Relaxed surfaces of SrPtO3 (Pbca)

Miller indices refer to the conventional cell with roughly a = 10.6 Å, b = 9.4 Å, c = 5.6 Å. A slab's termination, or an adsorbate's site, needn't be the most stable one. Unless it was free, the lattice is the bulk crystal's, which may come from another functional.

A (201) slab (72 O, 24 Pt and 24 Sr atoms), relaxed in r2SCAN with the first 50 atoms held:
120
Lattice="9.4147 0 0 0 15.4134 0 0 0 27.9407" pbc="T T F"
O 1.614 7.306 11.543
O 5.588 9.001 11.549
O 3.094 3.521 11.617
Pt 2.349 5.4 11.592
O 3.827 12.992 11.693
O 8.535 0.402 12.399
O 0.88 4.393 12.543
O 6.321 6.088 12.549
Pt 7.056 7.994 12.5
O 7.802 9.873 12.474
O 1.614 13.872 12.63
O 3.094 10.09 12.702
Pt 2.359 11.993 12.653
Sr 5.488 11.455 12.943
Sr 5.488 3.697 12.993
Sr 3.927 7.678 13.023
Sr 3.927 15.333 13.073
O 6.32 1.285 13.314
O 7.801 12.916 13.386
Pt 7.056 14.795 13.364
O 1.613 1.502 13.542
Pt 2.359 3.38 13.516
O 3.094 5.287 13.468
O 8.535 6.982 13.473
O 0.88 10.972 13.617
O 5.588 13.796 14.323
Pt 7.066 5.975 14.424
O 6.32 7.853 14.399
O 3.827 2.374 14.467
O 7.801 4.069 14.473
O 1.613 8.07 14.627
Pt 2.349 9.974 14.577
O 3.094 11.853 14.554
Sr 8.634 1.677 14.917
Sr 0.78 5.659 14.948
Sr 8.634 9.436 14.868
Sr 0.78 13.314 14.997
O 7.802 14.679 15.239
O 6.321 10.896 15.311
Pt 7.066 12.775 15.288
Pt 2.349 1.361 15.441
O 1.614 3.267 15.392
O 5.588 4.962 15.398
O 3.827 8.953 15.542
O 3.094 14.896 15.466
O 8.535 11.777 16.248
Pt 7.056 3.956 16.349
O 7.802 5.834 16.323
O 0.88 0.354 16.392
O 6.321 2.049 16.397
O 5.422 12.836 7.808
O 4.084 1.559 8.045
O 6.189 5.071 8.655
Pt 6.913 12.111 8.716
O 7.757 13.797 8.7
O 6.143 10.133 8.784
Sr 5.721 15.204 8.779
Pt 2.593 0.778 8.923
O 1.696 2.463 8.938
O 3.023 9.112 9.013
O 3.278 14.226 8.965
Sr 3.621 3.827 9.193
Sr 3.835 11.604 9.181
Sr 5.335 7.652 9.422
O 7.616 1.718 9.518
Pt 6.837 3.622 9.53
Pt 2.132 7.623 9.653
O 8.458 11.103 9.71
O 1.542 5.658 9.757
O 1.005 15.159 9.828
O 5.576 2.528 10.591
O 7.77 8.094 10.593
Pt 7.029 10.016 10.563
O 6.246 11.834 10.555
O 1.66 12.123 10.736
Pt 2.394 14.053 10.736
O 3.115 0.486 10.797
O 4 6.143 10.777
Sr 8.75 13.576 10.912
Sr 0.704 1.959 11.106
Sr 8.75 5.769 11.197
Sr 0.635 9.814 11.211
O 7.785 3.344 11.302
Pt 7.038 1.432 11.421
O 6.315 14.967 11.457
Pt 2.331 7.924 16.52
O 1.608 9.802 16.483
O 3.078 6.012 16.639
Sr 4.043 3.586 16.744
Sr 5.342 14.955 16.73
Sr 5.412 7.396 16.835
Sr 4.043 11.193 17.029
O 7.822 8.869 17.143
O 8.707 3.212 17.164
Pt 7.101 10.716 17.205
O 6.368 12.646 17.204
O 3.062 1.261 17.348
O 0.869 6.828 17.349
O 1.538 12.935 17.386
Pt 2.322 14.753 17.377
O 5.712 9.609 18.113
O 6.249 3.698 18.184
O 3.751 13.665 18.231
Pt 6.839 1.732 18.288
Pt 2.129 5.733 18.411
O 2.909 7.638 18.422
Sr 0.628 1.704 18.519
Sr 8.329 5.528 18.748
Sr 8.542 13.164 18.76
O 7.731 0.243 18.927
O 6.404 6.893 19.002
Pt 7.301 8.578 19.018
O 7.985 10.542 18.976
Sr 1.014 9.565 19.162
O 3.05 10.972 19.241
Pt 2.206 12.657 19.224
O 1.436 14.636 19.156
O 1.481 4.285 19.285
O 8.791 7.796 19.895
O 0.715 11.933 20.132
